Relaxed structures from a DFT study of MeOH adsorbed on Ge(100)-(2×1), with one H on each dimer atom

They can include metastable forms and reference structures, such as a clean host or a free molecule. Learned potentials proposed many of the starting structures, and made any amorphous part.

A slab (CGe56H28O), relaxed in r2SCAN+rVV10 with the first 32 atoms held:
86
Lattice="11.3135 0 0 0 11.3135 0 0 0 28" pbc="T T F"
H 3.677 0.849 5.007
H 9.331 0.846 5
H 4.808 1.98 5.007
H 10.467 1.982 5
H 0.846 3.674 5
H 6.505 3.677 5.007
H 1.982 4.811 5
H 7.637 4.808 5.007
H 3.674 6.503 5
H 9.334 6.505 5.007
H 4.811 7.639 5
H 10.465 7.637 5.007
H 0.849 9.334 5.007
H 6.503 9.331 5
H 1.98 10.465 5.007
H 7.639 10.467 5
Ge 2.828 0 5.937
Ge 8.485 0 5.937
Ge 0 2.828 5.937
Ge 5.657 2.828 5.937
Ge 2.828 5.657 5.937
Ge 8.485 5.657 5.937
Ge 0 8.485 5.937
Ge 5.657 8.485 5.937
Ge 1.414 1.414 7.352
Ge 7.071 1.414 7.352
Ge 4.243 4.243 7.352
Ge 9.899 4.243 7.352
Ge 1.414 7.071 7.352
Ge 7.071 7.071 7.352
Ge 4.243 9.899 7.352
Ge 9.899 9.899 7.352
Ge 11.291 0.022 8.757
Ge 8.508 2.806 8.757
Ge 2.806 2.852 8.758
Ge 0.023 5.635 8.758
Ge 5.634 5.679 8.758
Ge 2.85 8.463 8.758
Ge 8.463 8.507 8.758
Ge 5.678 11.291 8.757
Ge 4.245 1.416 10.083
Ge 7.071 4.241 10.082
Ge 9.902 7.074 10.083
Ge 1.413 9.899 10.082
Ge 9.9 1.415 10.253
Ge 1.418 4.247 10.256
Ge 4.237 7.065 10.255
Ge 7.07 9.899 10.252
Ge 2.828 0.002 11.441
Ge 5.654 2.833 11.446
Ge 8.487 5.656 11.44
Ge 0.006 8.481 11.447
Ge 8.486 0 11.711
Ge 0.003 2.831 11.712
Ge 2.827 5.656 11.728
Ge 5.653 8.482 11.707
Ge 1.5 1.335 13.001
Ge 6.987 1.495 12.995
Ge 4.321 4.155 13.014
Ge 9.82 4.329 13
Ge 7.153 6.989 12.995
Ge 1.328 7.149 13.018
Ge 9.981 9.816 12.995
Ge 4.159 9.982 12.996
Ge 5.126 0.527 14.256
Ge 3.363 2.292 14.267
Ge 7.963 3.352 14.255
Ge 6.199 5.116 14.251
Ge 10.776 6.192 14.267
Ge 9.012 7.955 14.255
Ge 2.289 9.027 14.256
Ge 0.524 10.791 14.255
H 3.556 6.309 15.405
O 2.84 5.67 15.478
H 5.509 0.143 15.696
H 2.99 2.642 15.717
H 8.334 2.981 15.702
H 5.838 5.504 15.701
H 11.122 5.819 15.717
H 8.627 8.338 15.696
H 2.675 8.67 15.706
H 0.151 11.165 15.701
H 1.811 4.7 16.928
C 2.604 5.442 16.864
H 3.494 5.048 17.364
H 2.273 6.354 17.371

A slab (CGe56H28O), relaxed in r2SCAN+rVV10 with the first 32 atoms held:
86
Lattice="11.3135 0 0 0 11.3135 0 0 0 28" pbc="T T F"
H 3.677 0.849 5.007
H 9.331 0.846 5
H 4.808 1.98 5.007
H 10.467 1.982 5
H 0.846 3.674 5
H 6.505 3.677 5.007
H 1.982 4.811 5
H 7.637 4.808 5.007
H 3.674 6.503 5
H 9.334 6.505 5.007
H 4.811 7.639 5
H 10.465 7.637 5.007
H 0.849 9.334 5.007
H 6.503 9.331 5
H 1.98 10.465 5.007
H 7.639 10.467 5
Ge 2.828 0 5.937
Ge 8.485 0 5.937
Ge 0 2.828 5.937
Ge 5.657 2.828 5.937
Ge 2.828 5.657 5.937
Ge 8.485 5.657 5.937
Ge 0 8.485 5.937
Ge 5.657 8.485 5.937
Ge 1.414 1.414 7.352
Ge 7.071 1.414 7.352
Ge 4.243 4.243 7.352
Ge 9.899 4.243 7.352
Ge 1.414 7.071 7.352
Ge 7.071 7.071 7.352
Ge 4.243 9.899 7.352
Ge 9.899 9.899 7.352
Ge 11.29 0.022 8.758
Ge 8.507 2.806 8.758
Ge 2.806 2.85 8.757
Ge 0.022 5.634 8.757
Ge 5.635 5.679 8.758
Ge 2.851 8.463 8.757
Ge 8.463 8.508 8.758
Ge 5.679 11.292 8.758
Ge 4.243 1.416 10.083
Ge 7.069 4.24 10.083
Ge 9.901 7.071 10.082
Ge 1.413 9.898 10.082
Ge 9.896 1.411 10.256
Ge 1.413 4.241 10.253
Ge 4.243 7.071 10.252
Ge 7.077 9.905 10.255
Ge 2.827 0.001 11.441
Ge 5.661 2.822 11.447
Ge 8.486 5.655 11.44
Ge 11.31 8.488 11.445
Ge 8.486 0.002 11.727
Ge 11.311 2.826 11.712
Ge 2.828 5.656 11.711
Ge 5.659 8.49 11.707
Ge 1.493 1.328 13.001
Ge 6.992 1.5 13.019
Ge 4.326 4.161 12.995
Ge 9.812 4.321 13.001
Ge 7.152 6.988 12.994
Ge 1.334 7.155 12.995
Ge 9.988 9.821 13.012
Ge 4.161 9.983 12.997
Ge 9.025 7.942 14.248
Ge 5.116 0.539 14.258
Ge 3.352 2.303 14.256
Ge 7.949 3.365 14.268
Ge 6.186 5.13 14.256
Ge 10.79 6.179 14.255
Ge 2.302 9.016 14.256
Ge 0.537 10.778 14.267
H 7.895 10.561 15.404
O 8.48 0.009 15.487
H 5.473 0.155 15.708
H 2.977 2.678 15.701
H 8.323 3.019 15.717
H 5.804 5.516 15.696
H 11.16 5.81 15.703
H 8.638 8.309 15.698
H 2.686 8.632 15.696
H 0.188 11.151 15.716
C 8.734 0.209 16.873
H 9.43 1.043 16.948
H 9.193 10.64 17.33
H 7.819 0.465 17.417

A slab (CGe56H28O), relaxed in r2SCAN+rVV10 with the first 32 atoms held:
86
Lattice="11.3135 0 0 0 11.3135 0 0 0 28" pbc="T T F"
H 3.677 0.849 5.007
H 9.331 0.846 5
H 4.808 1.98 5.007
H 10.467 1.982 5
H 0.846 3.674 5
H 6.505 3.677 5.007
H 1.982 4.811 5
H 7.637 4.808 5.007
H 3.674 6.503 5
H 9.334 6.505 5.007
H 4.811 7.639 5
H 10.465 7.637 5.007
H 0.849 9.334 5.007
H 6.503 9.331 5
H 1.98 10.465 5.007
H 7.639 10.467 5
Ge 2.828 0 5.937
Ge 8.485 0 5.937
Ge 0 2.828 5.937
Ge 5.657 2.828 5.937
Ge 2.828 5.657 5.937
Ge 8.485 5.657 5.937
Ge 0 8.485 5.937
Ge 5.657 8.485 5.937
Ge 1.414 1.414 7.352
Ge 7.071 1.414 7.352
Ge 4.243 4.243 7.352
Ge 9.899 4.243 7.352
Ge 1.414 7.071 7.352
Ge 7.071 7.071 7.352
Ge 4.243 9.899 7.352
Ge 9.899 9.899 7.352
Ge 11.293 0.021 8.758
Ge 2.807 2.849 8.758
Ge 8.508 2.805 8.757
Ge 0.023 5.634 8.756
Ge 5.634 5.681 8.758
Ge 2.849 8.464 8.758
Ge 8.46 8.508 8.759
Ge 5.678 11.292 8.758
Ge 4.239 1.41 10.086
Ge 7.07 4.241 10.079
Ge 9.902 7.072 10.079
Ge 1.417 9.902 10.087
Ge 9.899 1.413 10.253
Ge 1.416 4.243 10.252
Ge 4.245 7.077 10.255
Ge 7.064 9.898 10.255
Ge 5.655 2.828 11.441
Ge 8.494 5.648 11.435
Ge 11.312 8.487 11.443
Ge 2.84 11.302 11.456
Ge 0.005 2.825 11.71
Ge 2.827 5.664 11.71
Ge 5.652 8.49 11.726
Ge 8.481 11.312 11.71
Ge 1.499 1.329 12.997
Ge 6.983 1.493 12.998
Ge 4.317 4.159 12.995
Ge 9.826 4.323 12.997
Ge 7.166 6.987 12.982
Ge 1.332 7.16 13.001
Ge 9.977 9.819 13
Ge 4.163 9.976 13.037
Ge 6.2 5.111 14.233
Ge 5.128 0.536 14.272
Ge 3.359 2.297 14.259
Ge 7.965 3.349 14.251
Ge 10.786 6.188 14.255
Ge 9.02 7.95 14.257
Ge 2.287 9.019 14.273
Ge 0.525 10.784 14.257
H 5.919 7.643 15.474
O 5.549 8.524 15.603
H 5.518 0.204 15.72
H 2.977 2.686 15.699
H 8.33 2.985 15.701
H 5.833 5.501 15.686
H 11.163 5.807 15.699
H 8.639 8.314 15.703
H 2.609 8.636 15.725
H 0.14 11.169 15.697
C 5.284 8.679 16.992
H 4.797 9.645 17.117
H 4.611 7.9 17.365
H 6.206 8.673 17.581

A slab (CGe56H28O), relaxed in r2SCAN+rVV10 with the first 32 atoms held:
86
Lattice="11.3135 0 0 0 11.3135 0 0 0 28" pbc="T T F"
H 3.677 0.849 5.007
H 9.331 0.846 5
H 4.808 1.98 5.007
H 10.467 1.982 5
H 0.846 3.674 5
H 6.505 3.677 5.007
H 1.982 4.811 5
H 7.637 4.808 5.007
H 3.674 6.503 5
H 9.334 6.505 5.007
H 4.811 7.639 5
H 10.465 7.637 5.007
H 0.849 9.334 5.007
H 6.503 9.331 5
H 1.98 10.465 5.007
H 7.639 10.467 5
Ge 2.828 0 5.937
Ge 8.485 0 5.937
Ge 0 2.828 5.937
Ge 5.657 2.828 5.937
Ge 2.828 5.657 5.937
Ge 8.485 5.657 5.937
Ge 0 8.485 5.937
Ge 5.657 8.485 5.937
Ge 1.414 1.414 7.352
Ge 7.071 1.414 7.352
Ge 4.243 4.243 7.352
Ge 9.899 4.243 7.352
Ge 1.414 7.071 7.352
Ge 7.071 7.071 7.352
Ge 4.243 9.899 7.352
Ge 9.899 9.899 7.352
Ge 11.29 0.022 8.756
Ge 8.506 2.808 8.758
Ge 2.805 2.852 8.756
Ge 0.021 5.636 8.759
Ge 5.636 5.678 8.758
Ge 2.853 8.462 8.758
Ge 8.464 8.506 8.759
Ge 5.68 11.289 8.758
Ge 4.244 1.416 10.079
Ge 7.075 4.247 10.086
Ge 9.897 7.068 10.087
Ge 1.411 9.898 10.079
Ge 9.898 1.413 10.252
Ge 1.414 4.244 10.253
Ge 4.249 7.072 10.255
Ge 7.069 9.893 10.255
Ge 2.819 0.009 11.434
Ge 5.658 2.829 11.44
Ge 0.001 8.483 11.444
Ge 8.474 5.669 11.456
Ge 11.308 2.832 11.71
Ge 2.832 5.659 11.711
Ge 5.661 8.48 11.726
Ge 8.487 11.306 11.71
Ge 1.488 1.334 12.997
Ge 6.997 1.498 12.994
Ge 4.33 4.163 12.998
Ge 9.815 4.328 12.997
Ge 7.15 6.994 13.037
Ge 1.336 7.152 13.001
Ge 9.981 9.81 13.002
Ge 4.147 9.984 12.982
Ge 5.114 0.547 14.233
Ge 3.348 2.308 14.251
Ge 7.954 3.36 14.259
Ge 6.186 5.121 14.271
Ge 10.788 6.186 14.258
Ge 9.025 7.951 14.275
Ge 2.294 9.021 14.258
Ge 0.527 10.783 14.256
H 5.424 9.326 15.451
O 5.761 8.436 15.602
H 5.482 0.157 15.685
H 2.984 2.671 15.701
H 8.336 2.97 15.698
H 5.796 5.452 15.72
H 11.173 5.801 15.697
H 8.7 8.333 15.727
H 2.675 8.658 15.704
H 0.151 11.164 15.699
C 5.98 8.29 17
H 6.441 7.316 17.15
H 6.657 9.058 17.387
H 5.04 8.323 17.56
